Relaxed structures: P-3m1 MgBr2(0001) on I-42d CuInS2(101)

8 cells of MgBr2(0001) on 3 of CuInS2(101), with [1-100] along [11-1]; the film is strained by +2.4% and −1.5% in the plane and +0.2% along its normal. The learned potential PET-MAD placed the film on the substrate, for up to three pairs of terminations. DFT then relaxed up to 6 Å on each side of the interface, with the rest of the substrate held and the rest of the film rigid, and the same atoms of each slab alone.

The interface (48 Br, 30 Cu, 30 In, 24 Mg and 60 S atoms), relaxed in r2SCAN+rVV10:
192
Lattice="-2.7485 6.1944 0 -13.7427 -6.1944 0 0 0 56" pbc="T T F"
S -12.39 -0.529 6.934
S -6.893 -0.529 6.934
S -1.396 -0.528 6.934
S -14.881 -2.906 8.135
S -9.383 -2.906 8.135
S -6.635 3.288 8.135
In -13.353 1.217 8.219
In -7.856 1.217 8.219
In -2.358 1.217 8.219
In -10.977 -1.175 8.799
In -5.48 -1.175 8.799
In -2.731 5.019 8.799
S -12.477 -5.368 9.717
S -9.729 0.827 9.717
S -4.232 0.827 9.717
Cu -13.845 -3.522 10.075
Cu -8.348 -3.522 10.075
Cu -5.6 2.672 10.075
S -12.506 -1.733 10.719
S -7.009 -1.733 10.719
S -4.26 4.461 10.719
Cu -13.725 0.115 11.321
Cu -8.227 0.115 11.321
Cu -2.73 0.115 11.321
S -9.634 -4.272 11.83
S -6.885 1.922 11.83
S -1.388 1.922 11.83
In -10.994 -2.343 12.578
In -5.497 -2.343 12.578
In -2.749 3.852 12.578
S -14.957 -0.489 13.194
S -9.46 -0.489 13.194
S -3.963 -0.489 13.194
In -13.743 -4.83 13.81
In -10.994 1.364 13.81
In -5.497 1.364 13.81
S -12.368 -2.906 14.569
S -6.871 -2.906 14.569
S -4.123 3.289 14.569
Cu -13.743 -1.123 15.041
Cu -8.246 -1.123 15.041
Cu -2.748 -1.123 15.041
S -12.528 0.73 15.657
S -7.031 0.73 15.657
S -1.534 0.73 15.657
Cu -10.994 -3.611 16.273
Cu -8.246 2.584 16.273
Cu -2.749 2.584 16.273
S -15.117 -1.828 16.746
S -9.62 -1.828 16.746
S -4.123 -1.828 16.746
In -13.743 -6.098 17.505
In -10.994 0.097 17.505
In -5.497 0.096 17.505
S -12.209 -4.244 18.12
S -9.46 1.95 18.12
S -3.963 1.95 18.12
In -13.743 -2.391 18.736
In -8.246 -2.391 18.736
In -5.497 3.803 18.736
S -12.368 -0.467 19.495
S -6.871 -0.467 19.495
S -1.374 -0.467 19.495
Cu -10.994 -4.878 19.968
Cu -8.246 1.316 19.968
Cu -2.749 1.316 19.968
S -9.78 -3.025 20.584
S -7.031 3.17 20.584
S -1.534 3.17 20.584
Cu -10.994 -1.171 21.199
Cu -5.497 -1.171 21.199
Cu -2.749 5.023 21.199
S -15.117 0.611 21.672
S -9.62 0.611 21.672
S -4.123 0.611 21.672
In -13.743 -3.659 22.431
In -8.246 -3.659 22.431
In -5.497 2.536 22.431
S -12.209 -1.805 23.047
S -6.712 -1.805 23.047
S -3.963 4.389 23.047
In -13.743 0.048 23.663
In -8.246 0.048 23.663
In -2.749 0.048 23.663
S -9.62 -4.222 24.421
S -6.871 1.973 24.421
S -1.374 1.973 24.421
Cu -10.994 -2.439 24.894
Cu -5.497 -2.439 24.894
Cu -2.749 3.755 24.894
S -15.277 -0.586 25.51
S -9.78 -0.586 25.51
S -4.282 -0.586 25.51
Cu -13.731 -4.916 26.118
Cu -10.992 1.27 26.123
Cu -5.489 1.274 26.117
S -12.353 -3.146 26.601
S -9.614 3.048 26.59
S -4.111 3.045 26.595
In -5.5 4.944 27.345
In -8.261 -1.255 27.355
In -13.751 -1.249 27.354
S -12.265 0.666 27.942
S -6.773 0.66 27.924
S -1.276 0.667 27.925
In -11.094 -3.723 28.69
In -8.338 2.478 28.663
In -2.855 2.467 28.682
S -15.234 -1.697 29.333
S -9.739 -1.685 29.342
S -4.226 -1.694 29.325
Cu -13.453 -5.772 29.453
Cu -5.205 0.423 29.451
Cu -10.687 0.45 29.47
Cu -13.75 -2.975 30.201
Cu -8.239 -2.953 30.199
Cu -5.503 3.206 30.191
S -12.273 -4.416 30.712
S -9.492 1.82 30.707
S -4.022 1.774 30.71
Br -14.238 -4.935 33.642
Br -7.357 -1.836 33.609
Br -13.876 -1.062 33.613
Br -3.9 -0.315 33.629
Br -6.985 2.032 33.599
Br -10.749 -3.377 33.676
Br -10.456 0.441 33.677
Br -3.553 3.616 33.661
Mg -12.964 -3.118 35.117
Mg -16.053 -0.799 35.148
Mg -6.085 -0.034 35.1
Mg -2.657 1.518 35.132
Mg -9.176 2.287 35.093
Mg -5.742 3.841 35.134
Mg -9.516 -1.589 35.176
Mg -12.617 0.734 35.156
Br -12.05 -5.188 36.626
Br -8.585 -3.648 36.638
Br -15.133 -2.865 36.629
Br -5.183 -2.103 36.603
Br -1.75 -0.538 36.64
Br -8.248 0.238 36.617
Br -4.836 1.772 36.614
Br -11.718 -1.329 36.651
Br -14.272 -4.903 39.884
Br -10.836 -3.354 39.884
Br -7.4 -1.806 39.884
Br -13.928 -1.032 39.884
Br -3.965 -0.257 39.884
Br -10.492 0.517 39.884
Br -7.057 2.066 39.884
Br -3.621 3.614 39.884
Mg -13.013 -3.095 41.377
Mg -9.577 -1.546 41.377
Mg -16.105 -0.772 41.377
Mg -6.141 0.002 41.377
Mg -12.669 0.776 41.377
Mg -2.706 1.551 41.377
Mg -9.233 2.325 41.377
Mg -5.798 3.874 41.377
Br -12.098 -5.16 42.871
Br -8.662 -3.612 42.871
Br -15.19 -2.837 42.871
Br -5.226 -2.063 42.871
Br -11.754 -1.289 42.871
Br -1.791 -0.514 42.871
Br -8.319 0.26 42.871
Br -4.883 1.808 42.871
Br -14.299 -4.835 46.115
Br -10.863 -3.286 46.115
Br -7.428 -1.738 46.115
Br -13.956 -0.964 46.115
Br -3.992 -0.189 46.115
Br -10.52 0.585 46.115
Br -7.084 2.134 46.115
Br -3.649 3.682 46.115
Mg -13.044 -3.021 47.605
Mg -9.608 -1.473 47.605
Mg -16.136 -0.699 47.605
Mg -6.173 0.076 47.605
Mg -12.7 0.85 47.605
Mg -2.737 1.624 47.605
Mg -9.265 2.399 47.605
Mg -5.829 3.947 47.605
Br -12.13 -5.086 49.105
Br -8.694 -3.537 49.105
Br -15.222 -2.763 49.105
Br -5.259 -1.989 49.105
Br -11.787 -1.214 49.105
Br -1.823 -0.44 49.105
Br -8.351 0.334 49.105
Br -4.915 1.883 49.105

The strained slab of P-3m1 MgBr2(0001) alone (48 Br and 24 Mg atoms), relaxed in r2SCAN+rVV10:
72
Lattice="-2.7485 6.1944 0 -13.7427 -6.1944 0 0 0 28.8" pbc="T T F"
Br -14.243 -4.985 6.676
Br -10.807 -3.436 6.678
Br -7.372 -1.887 6.676
Br -13.9 -1.113 6.675
Br -3.936 -0.338 6.676
Br -10.465 0.436 6.676
Br -7.029 1.983 6.676
Br -3.593 3.533 6.675
Mg -12.988 -3.172 8.175
Mg -9.551 -1.622 8.176
Mg -16.081 -0.849 8.173
Mg -6.115 -0.075 8.175
Mg -12.644 0.699 8.175
Mg -2.681 1.476 8.174
Mg -9.208 2.248 8.175
Mg -5.773 3.797 8.173
Br -12.074 -5.236 9.666
Br -8.637 -3.687 9.665
Br -15.166 -2.912 9.667
Br -5.2 -2.139 9.667
Br -11.729 -1.365 9.666
Br -1.767 -0.589 9.664
Br -8.291 0.187 9.667
Br -4.857 1.735 9.665
Br -14.288 -4.903 12.904
Br -10.853 -3.354 12.904
Br -7.417 -1.805 12.904
Br -13.945 -1.031 12.904
Br -3.981 -0.257 12.904
Br -10.509 0.517 12.904
Br -7.074 2.066 12.904
Br -3.638 3.615 12.904
Mg -13.029 -3.095 14.397
Mg -9.594 -1.546 14.397
Mg -16.121 -0.772 14.397
Mg -6.158 0.003 14.397
Mg -12.686 0.777 14.397
Mg -2.722 1.551 14.397
Mg -9.25 2.325 14.397
Mg -5.814 3.874 14.397
Br -12.115 -5.16 15.891
Br -8.679 -3.611 15.891
Br -15.207 -2.837 15.891
Br -5.243 -2.063 15.891
Br -11.771 -1.288 15.891
Br -1.808 -0.514 15.891
Br -8.335 0.26 15.891
Br -4.9 1.809 15.891
Br -14.316 -4.835 19.135
Br -10.88 -3.286 19.135
Br -7.444 -1.737 19.135
Br -13.972 -0.963 19.135
Br -4.009 -0.189 19.135
Br -10.537 0.585 19.135
Br -7.101 2.134 19.135
Br -3.665 3.683 19.135
Mg -13.061 -3.021 20.626
Mg -9.625 -1.472 20.626
Mg -16.153 -0.698 20.626
Mg -6.189 0.076 20.626
Mg -12.717 0.851 20.626
Mg -2.754 1.625 20.626
Mg -9.281 2.399 20.626
Mg -5.846 3.948 20.626
Br -12.147 -5.086 22.126
Br -8.711 -3.537 22.126
Br -15.239 -2.763 22.126
Br -5.275 -1.988 22.126
Br -11.803 -1.214 22.126
Br -1.84 -0.44 22.126
Br -8.367 0.335 22.126
Br -4.932 1.883 22.126

The interface (48 Br, 30 Cu, 30 In, 24 Mg and 60 S atoms), relaxed in r2SCAN+rVV10:
192
Lattice="-2.7485 6.1944 0 -13.7427 -6.1944 0 0 0 56" pbc="T T F"
S -12.278 -4.136 6.917
S -9.529 2.058 6.917
S -4.032 2.058 6.917
Cu -13.749 -5.532 7.553
Cu -11 0.662 7.553
Cu -5.503 0.662 7.553
Cu -13.433 -2.775 8.205
Cu -7.936 -2.775 8.205
Cu -5.187 3.42 8.205
S -12.501 -0.626 8.384
S -7.004 -0.626 8.384
S -1.507 -0.626 8.384
In -11.098 -4.754 8.965
In -8.35 1.441 8.965
In -2.853 1.441 8.965
S -15.016 -2.957 9.748
S -9.519 -2.957 9.748
S -6.77 3.237 9.748
In -10.993 -1.04 10.333
In -5.496 -1.04 10.333
In -2.747 5.154 10.333
S -12.349 -5.336 11.072
S -9.6 0.859 11.072
S -4.103 0.859 11.072
Cu -13.73 -3.565 11.555
Cu -8.233 -3.566 11.555
Cu -5.484 2.629 11.555
S -12.528 -1.709 12.166
S -7.031 -1.709 12.166
S -4.282 4.486 12.166
Cu -13.743 0.145 12.782
Cu -8.246 0.145 12.782
Cu -2.749 0.145 12.782
S -9.62 -4.267 13.255
S -6.871 1.927 13.255
S -1.374 1.927 13.255
In -10.994 -2.343 14.014
In -5.497 -2.343 14.014
In -2.749 3.852 14.014
S -14.957 -0.489 14.63
S -9.46 -0.489 14.63
S -3.963 -0.489 14.63
In -13.743 -4.83 15.245
In -10.994 1.364 15.245
In -5.497 1.364 15.245
S -12.368 -2.906 16.004
S -6.871 -2.906 16.004
S -4.123 3.289 16.004
Cu -13.743 -1.123 16.477
Cu -8.246 -1.123 16.477
Cu -2.748 -1.123 16.477
S -12.528 0.73 17.093
S -7.031 0.73 17.093
S -1.534 0.73 17.093
Cu -10.994 -3.611 17.709
Cu -8.246 2.584 17.709
Cu -2.749 2.584 17.709
S -15.117 -1.828 18.181
S -9.62 -1.828 18.181
S -4.123 -1.828 18.181
In -13.743 -6.098 18.94
In -10.994 0.097 18.94
In -5.497 0.096 18.94
S -12.209 -4.244 19.556
S -9.46 1.95 19.556
S -3.963 1.95 19.556
In -13.743 -2.391 20.172
In -8.246 -2.391 20.172
In -5.497 3.803 20.172
S -12.368 -0.467 20.93
S -6.871 -0.467 20.93
S -1.374 -0.467 20.93
Cu -10.994 -4.878 21.403
Cu -8.246 1.316 21.403
Cu -2.749 1.316 21.403
S -9.78 -3.025 22.019
S -7.031 3.17 22.019
S -1.534 3.17 22.019
Cu -10.994 -1.171 22.635
Cu -5.497 -1.171 22.635
Cu -2.749 5.023 22.635
S -15.117 0.611 23.108
S -9.62 0.611 23.108
S -4.123 0.611 23.108
In -13.743 -3.659 23.866
In -8.246 -3.659 23.866
In -5.497 2.536 23.866
S -12.209 -1.805 24.482
S -6.712 -1.805 24.482
S -3.963 4.389 24.482
In -13.743 0.048 25.098
In -8.246 0.048 25.098
In -2.749 0.048 25.098
S -9.632 -4.221 25.854
S -6.883 1.975 25.858
S -1.387 1.973 25.856
Cu -11.003 -2.424 26.355
Cu -5.505 -2.419 26.359
Cu -2.761 3.768 26.36
S -15.258 -0.582 26.949
S -9.764 -0.58 26.948
S -4.264 -0.574 26.953
Cu -13.842 -5.005 27.609
Cu -11.085 1.2 27.603
Cu -5.59 1.204 27.615
S -12.481 -3.153 27.961
S -6.992 -3.135 27.965
S -4.233 3.057 27.982
In -13.71 -1.131 28.849
In -8.242 -1.128 28.869
In -2.73 -1.118 28.867
In -10.633 -3.563 29.481
S -12.115 0.588 29.549
In -7.891 2.66 29.486
In -2.381 2.669 29.51
S -6.647 0.6 29.552
S -1.136 0.609 29.562
S -9.678 -1.78 30.711
S -4.172 -1.752 30.708
S -15.145 -1.727 30.706
Br -12.783 -5.735 33.617
Br -9.333 -4.203 33.624
Br -12.422 -1.873 33.597
Br -5.564 1.224 33.642
Br -5.92 -2.661 33.665
Br -8.972 -0.29 33.685
Br -2.145 2.723 33.663
Br -5.189 5.092 33.682
Mg -11.52 -3.937 35.106
Mg -14.605 -1.615 35.089
Mg -4.646 -0.833 35.134
Mg -11.178 -0.061 35.124
Mg -8.088 -2.393 35.152
Mg -1.201 0.693 35.17
Mg -7.735 1.484 35.183
Mg -4.305 3.015 35.167
Br -13.689 -3.667 36.614
Br -10.274 -2.132 36.618
Br -13.36 0.188 36.603
Br -3.016 4.829 36.637
Br -6.816 -0.588 36.651
Br -3.393 0.956 36.659
Br -9.937 1.743 36.655
Br -6.482 3.294 36.651
Br -12.828 -5.716 39.898
Br -9.392 -4.167 39.898
Br -5.956 -2.618 39.898
Br -12.484 -1.844 39.898
Br -2.52 -1.07 39.898
Br -9.048 -0.296 39.898
Br -5.613 1.253 39.898
Br -2.177 2.802 39.898
Mg -11.568 -3.908 41.392
Mg -8.133 -2.359 41.392
Mg -14.66 -1.585 41.392
Mg -4.697 -0.81 41.392
Mg -11.225 -0.036 41.392
Mg -1.261 0.738 41.392
Mg -7.789 1.512 41.392
Mg -4.353 3.061 41.392
Br -13.746 -3.65 42.886
Br -10.31 -2.101 42.886
Br -6.874 -0.553 42.886
Br -13.402 0.221 42.886
Br -3.439 0.996 42.886
Br -9.966 1.77 42.886
Br -6.531 3.319 42.886
Br -3.095 4.867 42.886
Br -12.855 -5.648 46.129
Br -9.419 -4.099 46.129
Br -5.983 -2.55 46.129
Br -12.511 -1.776 46.129
Br -2.548 -1.002 46.129
Br -9.076 -0.227 46.129
Br -5.64 1.321 46.129
Br -2.204 2.87 46.129
Mg -11.6 -3.834 47.62
Mg -8.164 -2.285 47.62
Mg -14.692 -1.511 47.62
Mg -4.728 -0.737 47.62
Mg -11.256 0.038 47.62
Mg -1.293 0.812 47.62
Mg -7.821 1.586 47.62
Mg -4.385 3.135 47.62
Br -13.778 -3.576 49.12
Br -10.342 -2.027 49.12
Br -6.907 -0.479 49.12
Br -13.434 0.296 49.12
Br -3.471 1.07 49.12
Br -9.999 1.844 49.12
Br -6.563 3.393 49.12
Br -3.127 4.941 49.12
